Relaxed structures from a DFT study of the aqueous equilibrium [Hf(OH)4(H2O)2] + C2H2O4 ⇌ [Hf(C2O4)(OH)2(H2O)3] + H2O; ligand, in any protonation state: oxalate

They can include metastable forms and fragments. Learned potentials proposed many of the starting structures.

A dissolved species (2 C, 2 H and 4 O atoms, singlet), relaxed in B3LYP-D4 in a continuum of water:
8
pbc="F F F"
O -1.633 1.143 0.801
C -0.775 0.7 0.077
O -0.579 1.148 -1.15
C 0.153 -0.443 0.572
O 1.03 -0.804 -0.349
O 0.042 -0.908 1.679
H 0.152 0.686 -1.603
H 1.61 -1.522 -0.027

A dissolved species with 12 outer waters (2 C, 26 H and 16 O atoms, singlet), relaxed in B3LYP-D4 in a continuum of water:
44
pbc="F F F"
O -2.464 2.015 -0.241
C -2.106 1.016 0.368
O -1.672 -0.065 -0.208
C -2.238 0.989 1.903
O -3.194 0.411 2.401
O -1.342 1.619 2.6
H -0.525 1.995 2.065
H -1.272 -0.82 0.435
O 0.19 -3.873 -0.243
H -0.5 -4.21 -0.836
H 0.89 -3.517 -0.844
O 1.686 -0.215 1.263
H 0.884 -0.767 1.382
H 1.395 0.703 1.454
O -1.032 2.552 -2.649
H -1.643 2.413 -1.896
H -0.839 1.64 -2.949
O -0.628 -1.791 1.231
H -1.195 -2.055 2
H -0.384 -2.606 0.711
O -0.442 -0.19 -2.761
H -0.39 -1.082 -3.182
H -1.009 -0.289 -1.973
O 2.012 -0.088 -1.468
H 1.852 -0.148 -0.492
H 1.12 -0.093 -1.891
O 2.072 -2.79 -1.945
H 2.955 -3.174 -2.058
H 2.204 -1.823 -1.769
O 2.009 4.408 2.858
H 1.407 4.887 3.449
H 2.703 4.064 3.444
O 0.746 2.424 1.471
H 1.202 3.145 1.973
H 0.87 2.611 0.499
O 1.291 2.75 -1.139
H 0.475 2.754 -1.697
H 1.694 1.876 -1.317
O -2.337 -2.216 3.298
H -1.925 -2.23 4.176
H -2.758 -1.338 3.233
O 0.044 -2.683 -3.829
H -0.606 -3.367 -3.607
H 0.801 -2.843 -3.219

A dissolved species (2 C, 8 H, 1 Hf and 9 O atoms, singlet), relaxed in B3LYP-D4 in a continuum of water:
20
pbc="F F F"
Hf 0.428 0.045 0.337
O -1.383 -0.959 -0.399
C -2.487 -0.936 0.265
O -3.543 -1.465 -0.068
C -2.363 -0.142 1.6
O -1.191 0.363 1.771
O -3.314 -0.04 2.37
O 0.901 -1.141 -1.615
O 1.163 1.562 1.471
O 2.463 0.671 -0.568
O 1.199 -1.498 1.331
O -0.388 1.574 -1.15
H 0.208 -1.793 -1.817
H 1.749 -1.61 -1.687
H 0.607 1.888 2.192
H 2.584 0.755 -1.528
H 2.797 1.493 -0.17
H 1.259 -2.408 1.01
H -0.829 1.282 -1.965
H 0.139 2.357 -1.381

A dissolved species (2 C, 6 H, 1 Hf and 8 O atoms, singlet), relaxed in B3LYP-D4 in a continuum of water:
17
pbc="F F F"
Hf -0.595 0.432 0.025
O 0.116 -0.177 1.941
C 1.377 -0.383 2.152
O 1.879 -0.735 3.21
C 2.256 -0.131 0.88
O 1.559 0.227 -0.145
O 3.472 -0.273 0.918
O -0.681 2.387 0.282
O -2.455 -0.113 0.399
O -0.661 0.795 -2.18
O -0.402 -1.718 -0.764
H -2.924 -0.913 0.665
H -1.155 -2.175 -1.172
H -1.412 3.011 0.379
H -0.397 1.66 -2.538
H -0.373 0.119 -2.816
H 0.396 -2.013 -1.235

A dissolved species (2 C, 10 H, 1 Hf and 10 O atoms, singlet), relaxed in B3LYP-D4 in a continuum of water:
23
pbc="F F F"
Hf 0.284 0.051 0.294
O -1.887 0.007 -0.052
C -2.435 -0.855 -0.834
O -3.641 -0.975 -1.039
C -1.405 -1.789 -1.545
O -0.19 -1.541 -1.223
O -1.787 -2.659 -2.329
O 1.855 1.084 1.1
O 0.219 -1.505 1.598
O 0.77 0.848 -1.836
O 2.23 -1.058 -0.377
O -0.762 0.916 2.216
O -0.462 2.322 -0.033
H 1.692 1.927 1.544
H 0.535 -2.363 1.283
H 1.12 0.185 -2.453
H 1.357 1.619 -1.908
H 2.065 -1.951 -0.721
H 2.893 -1.153 0.326
H -1.612 0.487 2.409
H -0.225 0.81 3.018
H -0.865 2.641 0.791
H 0.249 2.953 -0.23

A dissolved species (2 C, 8 H, 1 Hf and 9 O atoms, singlet), relaxed in B3LYP-D4 in a continuum of water:
20
pbc="F F F"
Hf 0.074 0.244 0.499
O -0.4 0.341 -1.645
C 0.46 0.75 -2.512
O 0.283 0.834 -3.724
C 1.816 1.154 -1.86
O 1.824 0.984 -0.583
O 2.746 1.581 -2.538
O -0.822 -0.805 2.351
O 1.539 0.095 1.9
O 0.488 -1.907 -0.176
O -0.618 2.048 0.977
O -2.136 -0.392 0.132
H -0.139 -1.067 2.99
H 2.424 0.392 1.646
H -1.428 2.449 0.633
H -0.07 -2.319 -0.856
H -2.443 -0.127 -0.752
H -2.823 -0.109 0.758
H 0.664 -2.592 0.491
H -1.437 -1.553 2.272

A dissolved species with 12 outer waters (2 C, 32 H, 1 Hf and 21 O atoms, singlet), relaxed in B3LYP-D4 in a continuum of water:
56
pbc="F F F"
Hf 0.125 -0.659 -0.533
O -0.774 -0.733 -2.54
C -0.074 -0.718 -3.61
O -0.514 -0.731 -4.763
C 1.455 -0.671 -3.336
O 1.724 -0.648 -2.076
O 2.271 -0.657 -4.251
O -0.465 -1.42 1.514
O 1.846 -0.637 0.616
O 0.083 -2.885 -0.902
O 0.023 1.357 -0.473
O -2.117 -0.613 -0.301
H 0.244 -1.893 2.032
H 2.695 -0.425 0.183
H -0.658 1.846 -0.995
H 0.277 -3.238 -1.784
H -2.642 -0.261 -1.068
H -2.495 -0.164 0.509
H 0.423 -3.547 -0.223
H -1.284 -1.931 1.604
O -3.101 0.722 1.8
H -3.248 0.173 2.584
H -2.321 1.291 2.022
O 1.758 -2.474 2.547
H 2.045 -1.827 1.849
H 1.917 -2.013 3.405
O -1.895 2.654 -1.95
H -2.579 1.953 -2.074
H -2.342 3.361 -1.462
O -0.765 2.082 2.076
H -0.605 3.052 2.072
H -0.495 1.805 1.165
O 1.818 1.094 2.733
H 1.839 0.455 1.973
H 0.907 1.457 2.694
O 2.034 2.994 0.407
H 1.344 2.412 -0.003
H 2.271 2.502 1.215
O -3.605 0.512 -2.262
H -3.54 0.143 -3.184
H -4.55 0.617 -2.077
O -3.261 -0.428 -4.78
H -3.664 -1.298 -4.927
H -2.286 -0.587 -4.813
O 1.001 -4.551 0.916
H 0.297 -5.095 1.302
H 1.288 -3.946 1.637
O 2.136 -0.782 4.698
H 1.984 -0.03 4.069
H 1.378 -0.763 5.303
O 0.182 4.683 1.611
H 0.601 5.151 2.349
H 0.917 4.19 1.169
O 4.156 0.029 -0.994
H 3.424 -0.235 -1.593
H 4.816 -0.675 -1.079

A dissolved species with 12 outer waters (2 C, 32 H, 1 Hf and 21 O atoms, singlet), relaxed in B3LYP-D4 in a continuum of water:
56
pbc="F F F"
Hf 0.373 1.372 -0.109
O -0.106 1.946 -2.186
C 0.79 2.344 -3.005
O 0.599 2.667 -4.182
C 2.21 2.397 -2.375
O 2.214 2.022 -1.146
O 3.184 2.764 -3.028
O -0.666 0.348 1.63
O 1.886 1.065 1.28
O 0.588 -0.616 -1.01
O -0.066 3.22 0.588
O -1.861 1.11 -0.533
H -0.264 0.492 2.516
H 2.644 1.68 1.221
H -0.822 3.76 0.322
H 0.01 -0.923 -1.782
H -2.234 0.937 -1.442
H -2.415 0.641 0.108
H 0.774 -1.42 -0.441
H -1.003 -0.589 1.589
O 0.879 1.239 3.722
H 1.422 1.166 2.886
H 1.319 0.677 4.377
O 0.99 -2.701 0.573
H 1.675 -2.319 1.18
H 0.126 -2.62 1.04
O 1.266 3.995 2.847
H 0.746 3.783 2.029
H 1.133 3.204 3.403
O -0.925 -1.453 -2.968
H -1.676 -0.819 -3.012
H -1.3 -2.298 -2.617
O -2.266 -2.98 4.043
H -3.033 -2.501 4.394
H -2.51 -3.917 4.112
O -2.835 0.556 -2.958
H -2.6 1.205 -3.677
H -3.786 0.388 -3.04
O 3.685 3.278 1.661
H 2.887 3.604 2.144
H 4.354 3.142 2.349
O -2.055 2.316 -4.851
H -2.084 1.946 -5.747
H -1.093 2.453 -4.659
O 2.836 -1.352 2.015
H 2.746 -1.388 2.979
H 2.505 -0.448 1.758
O -1.513 -2.182 1.563
H -2.205 -2.392 0.917
H -1.844 -2.5 2.443
O 0.692 -4.779 -1.155
H 0.912 -4.099 -0.472
H 0.696 -5.625 -0.683
O -1.777 -3.85 -1.909
H -0.919 -4.244 -1.611
H -2.282 -3.703 -1.094
